Relaxed surfaces of SnAl2S4 (P43212)

Miller indices refer to the conventional cell with roughly a = 7.4 Å, c = 11.8 Å. A slab's termination, or an adsorbate's site, needn't be the most stable one. Unless it was free, the lattice is the bulk crystal's, which may come from another functional.

A (100) slab (16 Al, 32 S and 8 Sn atoms), relaxed in r2SCAN+rVV10:
56
Lattice="7.4169 0 0 0 11.774 0 0 0 28.0309" pbc="T T F"
S 6.263 7.444 7.197
S 1.324 10.321 7.244
S 6.011 1.449 7.289
S 1.189 4.26 7.255
Al 7.356 11.735 8.246
Al 0.023 5.847 8.298
Al 7.237 2.9 8.417
Al 0.205 8.84 8.418
Sn 4.304 8.637 8.618
Sn 3.297 2.802 8.863
S 6.108 4.513 9.6
S 1.231 7.223 9.645
S 6.231 10.211 9.608
S 1.092 1.449 9.657
S 4.881 7.372 10.946
S 4.845 1.544 10.958
S 2.397 4.334 11.012
S 2.499 10.353 10.999
Sn 7.299 5.778 11.686
Al 3.791 0.004 12.2
Al 3.635 5.873 12.174
Al 3.644 8.84 12.215
Al 3.679 2.93 12.296
Sn 0.425 11.733 12.323
S 4.918 4.466 13.336
S 2.479 7.353 13.388
S 4.972 10.251 13.375
S 2.495 1.383 13.453
S 6.188 1.477 14.643
S 6.204 7.447 14.578
S 1.21 4.364 14.695
S 1.264 10.353 14.656
Al 7.388 5.9 15.735
Sn 4.133 8.871 15.708
Al 0.082 8.826 15.831
Al 7.352 11.764 15.816
Al 7.343 2.957 15.857
Sn 3.591 3.053 16.345
S 6.105 4.496 17.019
S 6.207 10.251 17.032
S 1.172 1.458 17.085
S 1.136 7.286 17.073
S 4.94 1.608 18.386
S 2.4 4.318 18.431
S 4.8 7.381 18.374
S 2.522 10.394 18.423
Sn 7.005 6.028 19.168
Sn 0.596 0.193 19.413
Al 3.528 5.93 19.614
Al 3.913 11.765 19.613
Al 3.731 2.983 19.733
Al 3.648 8.87 19.785
S 2.302 7.381 20.742
S 2.554 1.386 20.834
S 4.897 4.571 20.776
S 5.033 10.283 20.787

A (110) slab (16 Al, 32 S and 8 Sn atoms), relaxed in r2SCAN+rVV10:
56
Lattice="10.4891 0 0 0 11.774 0 0 0 24.7691" pbc="T T F"
Sn 10.224 3.053 7.79
Sn 5.214 11.685 7.843
S 2.688 7.385 7.852
S 7.807 4.243 8.038
S 7.799 10.45 7.995
S 2.603 1.421 8.165
Al 2.838 5.95 9.5
S 9.568 7.207 9.479
Al 2.381 8.78 9.537
S 6.184 7.489 9.648
Al 8.005 8.835 9.578
S 0.98 4.431 9.651
Al 7.739 5.856 9.686
Al 2.716 2.928 9.821
S 0.789 10.31 9.796
S 4.204 10.299 9.8
Al 7.944 11.741 9.811
S 6.11 1.31 9.937
S 9.515 1.607 9.909
Al 7.672 2.971 9.901
S 4.384 4.373 9.851
Al 2.436 11.759 9.918
S 2.497 7.306 11.3
S 8.004 10.177 11.43
S 7.771 4.514 11.479
S 2.542 1.529 11.593
Sn 0.02 6.126 11.765
Sn 5.723 8.783 12.061
Sn 4.766 2.896 12.708
Sn 10.469 0.239 13.004
S 7.947 7.416 13.176
S 2.485 4.29 13.339
S 2.719 10.401 13.29
S 7.992 1.419 13.469
S 4.379 7.197 14.832
Al 8.053 5.872 14.851
S 0.974 7.494 14.86
Al 7.773 8.815 14.948
Al 2.817 8.858 14.868
S 6.105 10.26 14.918
S 6.286 4.412 14.969
S 9.7 4.423 14.973
Al 2.545 5.854 14.958
S 4.305 1.602 15.121
S 9.509 10.318 15.119
Al 2.751 11.743 15.083
Al 2.484 2.948 15.191
Al 8.108 2.893 15.232
Al 7.651 0.063 15.269
S 0.921 1.32 15.291
S 7.886 7.308 16.604
S 2.683 10.13 16.731
S 2.69 4.563 16.774
S 7.801 1.498 16.917
Sn 5.275 5.798 16.926
Sn 0.265 8.94 16.979

A (101) slab (16 Al, 32 S and 8 Sn atoms), relaxed in r2SCAN+rVV10 with the first 26 atoms held:
56
Lattice="7.4169 0 0 0 13.9154 0 0 0 25.7417" pbc="T T F"
S 2.396 0.311 10.304
S 1.313 7.412 10.394
Al 0.091 5.498 10.533
Al 3.72 12.395 10.589
S 1.172 3.543 10.741
S 2.582 10.436 10.798
S 4.835 2.901 11.715
Sn 7.039 1.229 11.766
S 6.245 9.835 11.798
Al 3.617 1.013 12.091
Al 7.406 7.946 12.169
S 6.187 6.064 12.261
S 4.938 13.125 12.326
S 1.23 12.295 13.416
S 2.479 5.44 13.48
Al 3.697 3.558 13.573
Al 7.326 10.491 13.651
S 2.536 1.669 13.944
S 1.126 8.603 14.027
Sn 3.33 10.274 13.975
S 6.291 1.068 14.943
S 4.881 7.961 15.001
Al 3.8 6.006 15.209
Al 0.011 13.024 15.153
S 5.021 4.091 15.347
S 6.104 11.193 15.438
S 1.154 2.22 7.085
S 2.295 9.34 7.239
S 1.202 12.496 7.469
S 2.798 5.345 7.649
Sn 3.278 0.12 7.68
Al 3.213 7.413 7.747
Al 0.213 0.425 7.894
S 6.345 5.043 8.62
S 4.846 11.902 8.681
Al 0.052 3.134 8.826
Al 3.746 9.946 8.894
S 4.962 8.063 8.967
S 6.104 1.251 9.234
Sn 0.369 9.793 9.315
Sn 4.023 5.397 10.008
Sn 0.314 6.107 15.734
Sn 4.078 1.711 16.426
S 2.395 10.253 16.508
Al 0.038 1.558 16.848
S 1.254 3.441 16.775
Al 3.761 8.37 16.916
S 2.636 6.461 17.121
S 1.138 13.517 17.061
Al 3.921 11.078 17.848
Al 6.921 4.091 17.995
S 6.507 6.159 18.093
Sn 6.987 11.384 18.061
S 4.91 12.923 18.273
S 6.004 2.164 18.503
S 4.862 9.284 18.657

A (103) slab (32 Al, 64 S and 16 Sn atoms), relaxed in r2SCAN+rVV10 with the first 42 atoms held:
112
Lattice="7.4169 0 0 0 25.1739 0 0 0 27.6422" pbc="T T F"
S 4.835 16.625 11.398
S 6.245 3.976 11.458
Sn 4.087 19.805 11.476
Al 3.72 6.798 11.687
Al 0.091 19.465 11.668
S 5.021 22.401 11.671
S 6.104 9.894 11.821
S 2.396 8.527 12.352
Al 0.011 11.623 12.487
S 1.313 21.194 12.502
Al 3.8 24.13 12.506
S 2.536 14.446 12.716
Sn 0.378 23.791 12.697
S 1.126 1.797 12.776
S 4.881 0.755 13.3
S 6.291 13.426 13.282
Al 3.697 16.268 13.336
Al 7.326 3.621 13.391
S 6.187 19.094 13.448
Sn 3.33 3.271 13.564
S 4.938 6.564 13.556
S 1.23 5.301 14.086
Sn 7.039 8.594 14.078
S 2.479 17.945 14.194
Al 3.617 8.245 14.251
S 1.172 11.111 14.342
Al 7.406 20.771 14.307
S 2.582 23.613 14.36
S 4.835 10.069 14.866
Sn 4.087 13.249 14.945
S 6.245 22.594 14.927
Al 0.091 12.909 15.136
S 5.021 15.846 15.14
Al 3.72 0.242 15.155
S 6.104 3.338 15.29
S 2.396 1.972 15.821
Al 0.011 5.068 15.956
S 1.313 14.638 15.971
Al 3.8 17.574 15.975
S 2.536 7.89 16.185
Sn 0.378 17.235 16.166
S 1.126 20.415 16.245
S 0.644 20.509 6.992
S 2.726 11.535 7.139
S 1.236 23.982 7.207
S 2.194 5.692 7.366
Al 2.353 21.981 7.549
Al 1.002 10.328 7.561
S 6.967 16.897 7.648
S 4.512 22.836 7.609
S 6.307 10.689 7.824
S 5.32 4.013 8.209
Sn 4.261 1.83 8.27
Al 0.281 18.708 8.542
Sn 6.956 22.209 8.75
S 1.603 2.364 8.945
Al 3.744 5.463 8.897
S 2.461 15.021 8.902
Al 1.076 0.18 8.962
Al 2.804 12.823 8.98
S 1.262 8.665 9.078
Sn 0.534 5.801 9.192
S 2.383 21.199 9.626
S 4.79 7.36 9.763
Sn 0.041 15.686 9.816
S 6.132 19.866 9.831
Al 3.843 22.855 9.781
Al 7.129 10.193 9.852
S 6.502 0.411 9.987
S 4.71 12.876 10.111
Sn 3.48 9.717 10.168
S 1.111 11.895 10.52
S 1.39 18.034 10.48
S 2.74 24.672 10.537
Al 0.122 2.295 10.762
Al 3.743 14.778 10.789
S 2.627 4.998 10.882
S 6.335 6.867 16.76
Al 3.831 9.571 16.881
Al 0.034 22.261 16.853
S 6.449 12.368 17.106
S 4.819 25.145 17.122
S 5.098 19.005 17.162
Sn 7.188 2.149 17.475
S 1.002 24.164 17.531
S 2.793 11.455 17.655
Al 3.42 1.673 17.79
S 2.423 17.174 17.811
Sn 3.75 21.353 17.826
S 1.081 4.505 17.879
Al 0.135 14.185 17.861
S 6.091 15.84 18.017
Sn 4.243 6.065 18.45
S 4.97 3.2 18.564
Al 0.035 6.403 18.745
S 5.311 9.502 18.698
Al 4.785 11.685 18.68
S 6.169 22.018 18.74
Al 6.512 24.217 18.662
Sn 3.247 14.831 18.892
Al 3.99 18.331 19.1
S 1.611 7.853 19.433
Sn 0.552 10.036 19.372
S 2.598 1.176 19.818
S 0.804 14.204 20.033
S 3.258 20.143 19.994
Al 4.711 1.538 20.082
Al 6.061 15.058 20.093
S 5.903 6.174 20.276
S 4.944 13.058 20.435
S 6.435 0.33 20.503
S 4.353 16.53 20.651

A (212) slab (32 Al, 64 S and 16 Sn atoms), relaxed in r2SCAN+rVV10 with the first 47 atoms held:
112
Lattice="13.9154 0 0 -3.9533 16.1067 0 0 0 25.5446" pbc="T T F"
Al 0.529 1.916 10.993
Al 1.013 13.999 11.001
Al 9.959 5.771 11.054
Al 5.498 9.809 11.082
S 2.901 12.732 11.129
S 2.332 0.608 11.291
S 11.914 4.694 11.284
S 7.412 8.63 11.431
S 8.045 4.699 11.658
S 3.543 8.895 11.695
S -0.791 12.875 11.733
S 12.556 0.941 11.814
S 5.021 3.373 11.78
S 0.311 7.597 11.769
S 9.835 11.466 11.755
S 5.44 15.59 11.837
Sn 1.229 10.722 12.036
S 1.231 3.737 12.163
S 6.064 11.699 12.16
Sn 5.696 5.999 12.33
S 10.436 7.619 12.298
S 1.669 15.717 12.287
Al 3.062 2.407 12.416
Al 3.558 14.503 12.397
Al -1.52 6.489 12.548
Al 7.946 10.541 12.549
Sn -3.641 14.998 12.625
Sn 9.761 2.222 12.92
Al 1.013 7.169 13.891
Al 10.491 11.192 13.883
Al 6.006 15.047 13.944
Al 5.498 2.978 13.972
S 2.901 5.901 14.019
S -1.621 9.884 14.181
S 7.961 13.97 14.173
S 7.412 1.799 14.321
S 4.091 13.975 14.547
S 3.543 2.064 14.585
S 9.835 4.635 14.645
S -0.791 6.044 14.622
S 0.311 0.767 14.659
S 5.44 8.759 14.727
S 8.603 10.217 14.704
S 1.068 12.649 14.67
Sn 1.229 3.891 14.925
S 6.064 4.868 15.049
S -2.722 13.013 15.053
Sn 9.703 15.726 7.661
S 6.736 3.373 8.36
S -2.218 11.512 8.527
S 7.979 11.607 8.514
S 2.175 7.368 8.56
S 2.91 3.508 8.658
S -1.54 7.54 8.651
S 3.49 15.508 8.691
S 7.285 15.506 8.668
S -0.19 2.074 8.805
S 9.401 6.193 8.889
S 5.01 10.127 8.86
S 0.371 14.42 8.867
Al 4.873 4.292 9.06
Al 9.244 0.314 9.362
Sn 1.104 5.088 9.436
Al 0.3 8.357 9.369
S 1.122 10.436 9.405
Al 7.505 5.168 9.479
Al 3.07 9.234 9.538
Al 9.819 12.201 9.451
Sn 5.891 12.606 9.477
Sn 5.497 0.749 9.613
S 5.535 6.333 9.579
Sn 10.312 8.667 9.614
Al -1.399 13.263 9.601
Al 11.806 1.345 9.74
S 9.861 2.378 9.743
S -3.474 14.41 9.755
S 10.463 0.771 15.23
S 1.697 8.874 15.21
Al -0.833 11.663 15.217
Al 3.594 7.619 15.33
Sn 10.169 7.32 15.419
Al 8.491 15.748 15.408
Sn 5.661 11.335 15.462
Al 7.897 3.699 15.556
Sn 1.278 15.879 15.808
Al 10.445 4.199 16.834
Al 1.474 12.382 16.819
Al 0.931 0.51 16.854
S 12.441 3.224 16.901
Al 5.969 8.321 16.89
Al -0.92 5.352 17.075
S 7.997 7.378 17.083
Al 8.513 9.584 17.083
S 3.511 11.402 17.126
Al 4.001 13.616 17.054
S -1.131 15.387 17.178
S 5.517 1.717 17.541
S 4.111 7.21 17.499
S -0.395 11.317 17.469
S 8.619 3.275 17.612
S 1.142 5.799 17.558
S 9.041 15.496 17.565
S 11.077 6.261 17.694
S 10.53 9.961 17.708
Sn -2.833 12.434 17.737
S 6.019 14.057 17.671
Al 3.448 1.35 17.773
Sn 1.609 8.265 17.832
S 6.544 10.344 17.79
S 2.064 14.332 17.845
S 1.561 2.399 17.877
Sn 10.457 0.42 17.966

A (102) slab (24 Al, 48 S and 12 Sn atoms), relaxed in r2SCAN+rVV10 with the first 40 atoms held:
84
Lattice="7.4169 0 0 0 18.9386 0 0 0 28.8851" pbc="T T F"
S 6.187 2.544 11.665
S 2.582 7.154 11.734
S 6.104 12.14 11.751
S 2.536 16.779 11.796
Al 0.011 13.962 12.088
Al 3.697 18.684 12.072
Al 7.406 4.35 12.202
Al 3.72 9.072 12.186
S 6.245 6.255 12.478
S 2.396 10.894 12.523
S 6.291 15.88 12.54
S 2.479 1.551 12.609
S 5.021 18.599 13.923
S 1.172 13.798 14.007
S 4.938 9.184 14.066
S 1.126 4.355 14.173
Sn 7.039 11.276 14.207
Sn 4.087 16.01 14.207
Al 3.8 1.513 14.427
Al 7.326 6.26 14.444
Al 3.617 10.964 14.442
Al 0.091 15.712 14.458
Sn 0.378 1.214 14.678
Sn 3.33 5.949 14.678
S 4.835 12.87 14.713
S 1.23 8.04 14.819
S 4.881 3.426 14.878
S 1.313 17.564 14.962
S 2.582 1.344 16.345
S 6.187 15.673 16.276
S 6.104 6.331 16.362
S 2.536 10.969 16.407
Al 0.011 8.153 16.7
Al 3.697 12.875 16.683
Al 3.72 3.262 16.797
Al 7.406 17.479 16.813
S 6.245 0.446 17.089
S 2.396 5.085 17.134
S 6.291 10.071 17.151
S 2.479 14.68 17.22
S 6.597 17.764 6.87
S 2.703 3.487 7.001
Al 7.175 0.664 7.781
Al 3.22 5.372 7.814
S 6.19 2.631 7.87
S 2.286 7.347 8.014
S 4.922 15.055 9.002
Sn 6.97 16.682 9.142
Sn 3.749 2.599 9.2
S 4.953 5.537 9.19
S 1.216 10.268 9.2
S 1.294 0.836 9.352
Al 7.405 2.644 9.805
Al 3.745 7.333 9.766
Sn 3.316 11.611 9.975
Sn 0.349 7.095 10.121
S 4.885 18.585 10.104
S 4.844 9.249 10.223
Al 0.223 11.858 10.204
S 1.21 13.816 10.177
Al 3.982 16.564 10.165
S 1.226 4.519 10.282
S 4.935 12.706 18.603
Al 0.273 0.661 18.72
S 4.919 3.408 18.708
Al 3.932 5.367 18.681
S 1.136 7.976 18.662
Sn 4.057 10.13 18.764
S 1.176 17.578 18.781
Sn 7.025 5.614 18.91
Al 0.037 9.892 19.119
Al 3.697 14.581 19.08
S 5.003 16.388 19.533
Sn 3.262 0.543 19.743
S 4.925 6.956 19.685
S 1.245 11.688 19.695
Sn 0.04 14.625 19.685
S 1.213 2.169 19.883
S 5.994 9.878 20.871
S 2.482 14.594 21.016
Al 6.929 11.852 21.071
Al 3.466 16.561 21.104
S 6.412 13.737 21.884
S 2.889 18.399 22.015

A (112) slab (24 Al, 48 S and 12 Sn atoms), relaxed in r2SCAN+rVV10 with the first 36 atoms held:
84
Lattice="10.4891 0 0 0 15.7686 0 0 0 27.8442" pbc="T T F"
S 2.49 11.427 11.599
S 7.826 3.635 11.715
Al 7.923 1.401 11.903
Al 7.81 9.301 11.917
Al 2.679 1.32 12.025
Al 2.566 9.189 12.011
S 2.582 14.855 12.213
S 7.735 7.062 12.329
Sn 5.245 4.947 12.363
S 0.924 2.441 12.872
S 9.565 10.271 12.933
S 6.142 10.495 12.901
S 4.347 2.435 13.098
S 2.663 5.742 13.592
S 7.999 13.752 13.67
Sn 9.954 7.5 13.922
Al 2.55 11.472 13.873
Al 7.939 11.488 13.887
Sn 5.779 15.385 13.922
Al 2.55 3.529 13.971
Al 7.939 3.513 13.957
S 7.999 1.249 14.174
S 2.663 9.259 14.252
S 4.347 12.566 14.746
S 6.142 4.506 14.943
S 9.565 4.73 14.911
S 0.924 12.56 14.972
S 7.735 7.939 15.515
Sn 5.245 10.054 15.481
S 2.582 0.146 15.631
Al 2.566 5.812 15.833
Al 2.679 13.681 15.819
Al 7.81 5.7 15.927
Al 7.923 13.6 15.941
S 7.826 11.366 16.129
S 2.49 3.574 16.245
S 0.949 3.44 7.113
S 2.356 7.183 7.665
Al 1.17 5.302 8.179
Sn 0.415 8.856 8.173
S 2.819 10.483 8.163
S 9.546 6.236 8.525
Al 2.489 12.563 8.557
S 4.323 13.672 9.017
S 0.883 13.955 8.995
Sn 0.546 2.671 9.491
S 2.879 1.438 9.725
S 7.928 9.187 9.712
Al 2.584 6.999 9.925
Sn 4.75 10.96 10.026
Al 2.72 14.98 10.004
S 2.287 4.84 10.159
S 8.065 12.628 10.173
Al 8.89 7.297 10.317
Al 7.659 14.677 10.486
S 9.477 0.158 10.823
S 0.783 8.164 10.847
S 4.216 8.14 10.926
S 6.093 0.282 11.124
Sn 10.31 13.33 11.514
Sn 10.31 1.671 16.33
S 6.093 14.719 16.721
S 4.216 6.861 16.918
S 0.783 6.837 16.997
S 9.477 14.843 17.021
Al 7.659 0.324 17.358
Al 8.89 7.704 17.527
S 8.065 2.373 17.671
S 2.287 10.161 17.685
Al 2.72 0.021 17.84
Sn 4.75 4.041 17.819
Al 2.584 8.002 17.919
S 7.928 5.813 18.132
S 2.879 13.563 18.119
Sn 0.546 12.33 18.353
S 0.883 1.046 18.85
S 4.323 1.329 18.827
Al 2.489 2.438 19.287
S 9.546 8.765 19.319
S 2.819 4.518 19.681
Sn 0.415 6.145 19.671
Al 1.17 9.699 19.665
S 2.356 7.818 20.179
S 0.949 11.561 20.731

A (213) slab (40 Al, 80 S and 20 Sn atoms), relaxed in r2SCAN+rVV10 with the first 78 atoms held:
140
Lattice="15.7686 0 0 3.4886 16.2137 0 0 0 29.976" pbc="T T F"
Sn 10.989 3.244 11.54
Al 4.809 10.762 11.457
Al 12.677 10.875 11.471
S 2.575 10.811 11.662
Sn 17.031 13.473 11.657
S 1.472 5.202 11.768
Al 14.977 5.208 11.993
Al 7.002 5.191 12.061
S 5.924 8.884 12.095
S 16.049 1.575 12.207
S 4.737 5.081 12.257
S 7.123 16.021 12.446
Sn 3.105 7.295 12.549
S 8.218 3.383 12.594
Al 4.89 15.881 12.605
Al 12.789 15.987 12.646
S 5.93 12.26 12.703
S 9.23 10.399 12.981
S 10.551 15.961 13.064
S 13.76 14.039 13.208
Al 14.961 10.441 13.281
Al 7.017 10.417 13.376
S 7.995 6.696 13.452
S 11.427 5.013 13.622
S 12.748 10.24 13.621
Sn 4.947 2.155 13.699
S 16.054 8.486 13.694
S 10.495 1.155 14.004
Al 1.32 4.727 13.99
Al 9.189 4.84 14.004
Sn 10.989 13.422 14.074
S 14.855 4.776 14.196
Sn 13.543 7.438 14.19
S 17.241 15.381 14.301
Al 14.977 15.386 14.526
S 2.435 2.849 14.628
Al 7.002 15.369 14.594
S 16.049 11.753 14.74
S 4.737 15.259 14.791
S 3.635 9.985 14.98
Sn 15.385 1.26 15.082
Al 17.17 9.846 15.138
S 8.218 13.561 15.127
S 2.441 6.225 15.236
Al 9.301 9.952 15.179
S 5.742 4.364 15.515
S 7.062 9.926 15.597
S 10.271 8.004 15.741
Al 11.472 4.406 15.814
Al 3.529 4.382 15.91
S 4.506 0.661 15.985
S 12.566 2.451 16.228
S 9.259 4.205 16.154
Sn 4.947 12.334 16.232
S 11.427 15.191 16.155
S 10.495 11.333 16.537
Al 17.089 14.906 16.523
Al 9.189 15.018 16.537
Sn 7.5 7.387 16.607
Sn 10.054 1.403 16.724
S 14.855 14.955 16.729
S 13.752 9.346 16.835
Al 3.513 9.334 17.128
Al 11.488 9.351 17.059
S 18.204 13.028 17.162
S 12.56 5.718 17.273
S 17.017 9.224 17.324
S 15.915 3.95 17.513
Sn 15.385 11.439 17.615
Al 13.681 3.811 17.672
Al 5.812 3.917 17.712
S 4.73 7.526 17.661
S 14.721 0.19 17.769
S 5.742 14.542 18.048
S 3.574 3.891 18.131
S 6.783 1.969 18.275
Al 11.472 14.585 18.348
Al 3.529 14.561 18.443
S 6.94 13.625 7.067
S 10.694 12.155 7.296
S 14.02 11.613 7.657
S 17.138 9.859 8.101
Al 16.113 11.793 8.095
Al 8.796 13.153 8.059
Sn 12.29 14.003 8.291
Sn 14.422 9.345 8.939
S 17.546 13.177 8.946
S 9.742 15.127 8.921
S 4.952 11.044 9.173
Al 2.728 11.098 9.449
Al 10.49 11.383 9.431
Sn 6.155 13.399 9.464
S 8.332 11.623 9.726
S 3.399 7.492 9.824
S 7.122 5.933 9.915
S 11.628 9.553 9.998
S 10.445 5.536 10.265
Al 4.994 6.234 10.322
S 9.176 0.175 10.469
S 13.723 3.945 10.609
Al 12.51 5.779 10.671
S 11.656 12.895 10.768
Al 10.776 15.32 10.85
S 16.127 16.007 10.876
S 14.894 11.001 11.037
Sn 8.457 8.137 11.227
S 3.704 14.581 11.177
Al 14.664 0.177 11.261
S 13.933 7.235 11.502
S 4.566 10.84 18.5
S 7.963 8.769 18.743
Sn 3.499 0.563 18.767
S 9.296 14.594 18.753
Sn 1.673 6.478 18.863
Al 13.624 8.927 19.077
Al 5.677 8.951 19.171
S 6.8 5.206 19.338
S 11.4 9.076 19.308
Sn 10.293 11.614 19.267
S 12.537 12.97 19.257
Al 15.761 3.301 19.617
S 10.132 3.48 19.57
Al 7.953 3.21 19.697
S 13.561 3.055 19.844
S 14.781 7.133 19.779
S 1.344 1.487 20.043
S 14.811 10.533 20.218
Al 2.73 3.248 20.384
Al 7.619 7.25 20.441
Al 16.107 8.777 20.467
Sn 12.172 5.216 20.7
S 2.373 8.282 20.682
S 1.21 4.768 20.909
S 5.809 8.22 21.245
S 4.508 2.569 21.383
Al 9.629 4.218 21.768
S 9.156 6.439 21.754
S 7.783 2.906 21.964
Sn 5.829 4.619 21.975
S 11.523 4.061 22.823

A (203) slab (32 Al, 64 S and 16 Sn atoms), relaxed in r2SCAN+rVV10 with the first 40 atoms held:
112
Lattice="7.4169 0 0 0 32.3976 0 0 0 25.1861" pbc="T T F"
S 4.938 2.448 10.791
S 6.104 18.696 10.775
Al 0.011 20.548 10.849
Al 3.617 4.264 10.91
S 4.835 6.188 10.907
S 6.291 22.511 11.023
S 2.582 13.758 11.467
Al 3.72 15.721 11.641
S 1.126 30.081 11.584
Al 7.326 32.005 11.581
S 1.23 1.423 11.699
S 2.396 17.573 11.716
Sn 3.33 31.73 11.857
S 5.021 25.399 12.006
S 6.187 9.186 12.055
Al 3.8 27.304 12.241
Al 7.406 11.05 12.33
S 6.245 12.975 12.331
S 4.881 29.262 12.415
Sn 0.378 27.044 12.531
Sn 4.087 22.877 12.655
S 1.172 20.659 12.771
S 2.536 4.548 12.855
Al 3.697 6.473 12.857
Al 0.091 22.617 12.945
S 2.479 8.337 13.131
S 1.313 24.522 13.181
Sn 7.039 18.19 13.329
Al 0.011 1.802 13.545
S 4.938 16.1 13.487
S 6.104 32.348 13.47
Al 3.617 17.915 13.605
S 4.835 19.84 13.602
S 6.291 3.765 13.719
S 2.582 27.41 14.163
S 1.126 11.335 14.279
Al 7.326 13.26 14.277
Al 3.72 29.373 14.337
S 1.23 15.075 14.395
S 2.396 31.224 14.412
S 0.382 26.051 6.356
S 5.907 22.265 7.323
S 2.689 9.405 7.388
Al 0.121 27.726 7.629
Sn 0.634 32.259 7.568
S 2.263 13.412 7.74
S 1.293 29.653 7.665
Al 3.153 11.412 7.864
S 6.42 4.874 7.955
S 4.588 25.42 8.12
S 6.179 8.881 8.261
Al 4.291 23.232 8.293
Sn 7.132 24.444 8.299
Al 7.014 6.865 8.378
S 1.215 16.486 8.525
S 2.839 32.33 8.813
S 1.214 20.142 8.992
S 2.315 3.883 9.086
Sn 3.314 17.881 9.068
S 4.907 11.79 9.19
Al 0.234 18.218 9.28
S 6.323 27.911 9.446
Al 3.186 1.944 9.545
Al 3.699 13.656 9.489
Al 0.091 29.759 9.608
S 6.336 31.721 9.566
Sn 3.855 8.976 9.728
S 4.832 15.623 9.668
Sn 0.327 13.47 9.948
S 1.143 7.077 9.958
S 2.827 23.152 9.957
Al 7.388 9.035 10.206
Al 3.645 25.271 10.15
Sn 7.244 4.555 10.388
S 1.231 10.935 10.405
S 2.361 27.055 10.517
S 6.07 22.865 14.669
S 4.939 6.589 14.781
Sn 3.536 12.969 14.798
Al 3.68 8.488 14.98
Al 7.354 24.65 15.036
Sn 4.035 4.053 15.238
S 4.852 10.446 15.228
S 6.535 26.769 15.229
S 1.123 1.901 15.518
Sn 0.146 8.548 15.458
Al 6.894 15.579 15.641
S 2.628 18.2 15.62
Al 3.799 20.162 15.579
Al 7.407 3.867 15.697
S 2.615 22.009 15.74
Al 3.943 31.703 15.906
S 1.198 5.733 15.996
S 6.023 13.64 16.1
Sn 7.023 32.04 16.118
S 4.923 29.779 16.194
S 6.547 17.591 16.373
S 4.923 1.037 16.662
Al 3.306 10.658 16.808
S 2.47 8.642 16.925
Sn 3.423 25.477 16.888
Al 0.582 26.688 16.893
S 0.879 24.501 17.066
S 2.712 12.649 17.231
Al 6.862 6.111 17.322
S 5.972 4.111 17.446
S 5.002 20.268 17.521
Sn 4.343 17.662 17.618
Al 3.829 22.195 17.557
S 6.397 8.118 17.799
S 2.198 27.656 17.863
S 4.091 23.87 18.83

A (114) slab (40 Al, 80 S and 20 Sn atoms), relaxed in r2SCAN+rVV10 with the first 74 atoms held:
140
Lattice="10.4891 0 0 0 24.0565 0 0 0 29.6619" pbc="T T F"
S 7.908 5.647 11.38
S 7.999 17.77 11.494
S 7.826 23.749 11.486
Sn 5.245 13.684 12.002
S 4.347 16.298 12.125
S 4.321 10.145 12.231
S 0.924 22.244 12.191
S 0.898 4.039 12.254
S 4.321 4.261 12.297
Sn 4.71 7.203 12.264
S 0.898 10.367 12.274
S 0.924 16.219 12.337
Sn 5.779 19.231 12.264
S 4.347 22.165 12.403
Sn 5.245 0.723 12.526
S 7.826 14.714 13.042
S 7.999 20.693 13.034
S 7.908 8.759 13.148
S 7.735 2.734 13.182
Al 7.81 4.985 13.521
Al 2.695 10.985 13.529
Al 7.794 10.975 13.511
Al 2.679 17.003 13.503
Al 2.566 4.848 13.574
Al 7.923 16.886 13.592
Al 2.55 22.915 13.584
Al 7.939 22.905 13.566
S 2.663 1.074 13.947
S 2.49 7.099 13.913
S 2.754 13.196 14.061
S 2.582 19.176 14.053
Sn 0 9.11 14.569
S 9.591 11.724 14.692
Sn 9.954 2.63 14.831
S 9.565 5.571 14.798
S 6.142 5.793 14.841
Sn 0.535 14.658 14.831
S 6.169 17.671 14.758
S 6.142 23.522 14.821
S 6.169 11.645 14.904
S 9.565 23.744 14.864
S 9.591 17.592 14.97
Sn 0 20.206 15.093
S 2.582 10.14 15.609
S 2.754 16.119 15.601
S 2.663 4.186 15.715
S 2.49 22.217 15.749
Al 7.81 0.275 16.141
Al 2.566 0.411 16.088
Al 2.55 6.401 16.078
Al 7.939 6.411 16.096
Al 7.923 12.429 16.07
Al 2.695 18.331 16.133
Al 2.679 12.313 16.159
Al 7.794 18.341 16.151
S 7.735 2.526 16.48
S 7.908 20.557 16.513
S 7.999 8.623 16.628
S 7.826 14.602 16.62
Sn 5.245 4.537 17.136
S 4.347 7.151 17.259
S 0.924 13.097 17.325
S 4.321 0.998 17.365
S 0.898 1.22 17.407
Sn 5.779 10.084 17.398
S 0.898 18.949 17.388
S 4.321 19.171 17.431
Sn 4.71 22.113 17.398
S 0.924 7.072 17.471
S 4.347 13.018 17.536
Sn 5.245 15.632 17.66
S 7.826 5.567 18.176
S 7.999 11.546 18.168
S 7.908 23.668 18.282
S 1.011 1.116 7.103
S 1.383 18.75 7.204
S 8.29 11.733 7.778
Sn 0.09 11.571 8.65
Al 1.231 2.555 8.701
Al 1.55 20.212 8.814
S 2.364 4.502 8.907
S 9.282 16.896 8.869
S 2.583 22.192 8.857
Sn 1.345 17.121 9.024
Sn 0.468 23.824 9.159
S 9.539 2.866 9.421
S 9.928 8.899 9.543
S 9.793 20.702 9.483
Al 7.996 12.943 9.563
Al 8.473 18.909 9.563
S 6.617 20.256 9.743
S 6.535 14.614 9.772
Sn 0.515 6.054 10.077
S 2.541 1.382 10.287
S 2.873 7.432 10.292
S 9.961 13.768 10.269
S 3.124 13.388 10.398
S 2.538 19.228 10.584
Al 8.377 15.462 10.838
Al 2.708 3.477 10.921
Al 8.099 21.558 10.895
Al 2.641 21.474 11.028
Al 8.63 9.449 11.143
Al 2.551 15.333 11.066
Al 8.883 3.629 11.332
Al 2.517 9.319 11.26
S 7.493 11.362 11.257
Al 8.883 1.63 18.33
S 7.493 17.954 18.404
Al 2.517 19.996 18.401
Al 8.63 19.867 18.519
Al 2.641 7.842 18.633
Al 2.551 13.983 18.596
Al 2.708 1.783 18.741
Al 8.099 7.757 18.767
Al 8.377 13.854 18.823
S 2.538 10.088 19.078
S 3.124 15.928 19.264
S 2.541 3.877 19.375
S 9.961 15.547 19.392
S 2.873 21.884 19.369
Sn 0.515 23.262 19.585
S 6.617 9.06 19.919
S 6.535 14.702 19.89
Al 8.473 10.407 20.099
Al 7.996 16.373 20.098
S 9.928 20.417 20.118
S 9.539 2.394 20.241
S 9.793 8.614 20.179
Sn 0.468 5.492 20.503
Sn 1.345 12.195 20.638
S 2.364 0.758 20.754
S 2.583 7.124 20.805
Al 1.55 9.104 20.848
S 9.282 12.42 20.793
Al 1.231 2.705 20.961
Sn 0.09 17.745 21.012
S 8.29 17.583 21.884
S 1.383 10.566 22.458
S 1.011 4.143 22.559
